Relaxed structures: InAs/In0.875Ga0.125As0.625Sb0.375 on GaSb(001)

Each layer is strained to the substrate's lattice, and an alloy is one quasirandom cell.

A superlattice of the two layers (As39Ga4In44Sb9), relaxed in r2SCAN:
96
Lattice="8.6394 0 0 0 8.6394 0 0 0 37.0723" pbc="T T T"
In 4.361 0.01 0.739
In 8.604 4.246 0.723
In 4.362 4.313 0.668
In 8.606 0.065 0.797
As 2.178 0.014 2.237
As 2.177 4.304 2.185
As 6.468 0.012 2.321
As 6.469 4.306 2.269
In 2.162 6.469 3.736
In 2.18 2.17 3.766
In 6.465 2.17 3.815
In 6.481 6.469 3.788
As 0.016 2.166 5.29
As 4.309 2.166 5.322
As 0.015 6.473 5.284
As 4.308 6.473 5.288
In 0.009 4.321 6.816
In 4.314 4.327 6.827
In 0.009 8.638 6.808
In 4.314 8.631 6.819
As 2.159 4.321 8.342
As 6.483 4.322 8.332
As 2.159 8.637 8.342
As 6.483 8.637 8.332
In 2.16 2.163 9.858
In 6.481 2.162 9.857
In 2.16 6.476 9.86
In 6.481 6.476 9.859
As 0.003 2.167 11.379
As 4.318 2.168 11.38
As 0.003 6.47 11.374
As 4.318 6.471 11.381
In 4.313 0 12.886
In 0.005 4.323 12.913
In 4.314 4.319 12.919
In 0.007 8.634 12.878
As 6.483 4.326 14.432
As 2.155 8.632 14.41
As 6.485 8.631 14.373
As 2.155 4.325 14.463
In 6.506 2.131 15.902
In 6.478 6.507 15.931
In 2.134 2.133 15.952
In 2.16 6.505 15.978
As 4.346 2.099 17.407
As 8.612 2.115 17.485
As 4.344 6.528 17.477
As 8.612 6.539 17.478
In 4.374 4.284 18.856
In 8.576 4.332 18.912
In 4.362 0.031 19.055
In 8.586 0.001 19.104
As 2.174 0.029 20.531
Sb 2.177 4.306 20.512
As 6.452 0.016 20.723
Sb 6.45 4.309 20.706
In 2.259 6.574 22.091
Ga 6.394 6.575 22.12
In 2.15 2.083 22.167
Ga 6.465 2.07 22.18
As 4.407 2.13 23.587
As 8.535 2.122 23.592
As 4.417 6.511 23.602
Sb 8.561 6.503 23.624
In 4.357 0.011 25.15
In 4.359 4.31 25.107
In 8.609 4.206 25.214
In 8.613 0.101 25.262
As 2.198 0.039 26.682
As 6.447 0.037 26.736
As 2.196 4.277 26.675
As 6.448 4.279 26.734
In 2.164 6.487 28.165
In 6.479 6.488 28.182
In 2.255 2.147 28.284
In 6.387 2.146 28.299
As 4.328 2.097 29.907
Sb 8.632 2.122 29.935
Sb 4.326 6.516 29.918
Sb 8.634 6.541 29.92
In 4.363 4.2 31.441
In 4.352 0.095 31.638
In 8.581 4.337 31.578
In 8.593 0.009 31.764
Sb 2.199 4.285 33.148
As 2.194 0.052 33.161
As 6.428 0.039 33.333
Sb 6.42 4.293 33.321
In 2.298 6.577 34.695
Ga 6.355 6.582 34.708
In 2.152 2.08 34.829
Ga 6.463 2.07 34.822
As 4.414 2.125 36.24
As 8.527 2.118 36.236
As 4.425 6.521 36.243
Sb 8.556 6.511 36.168
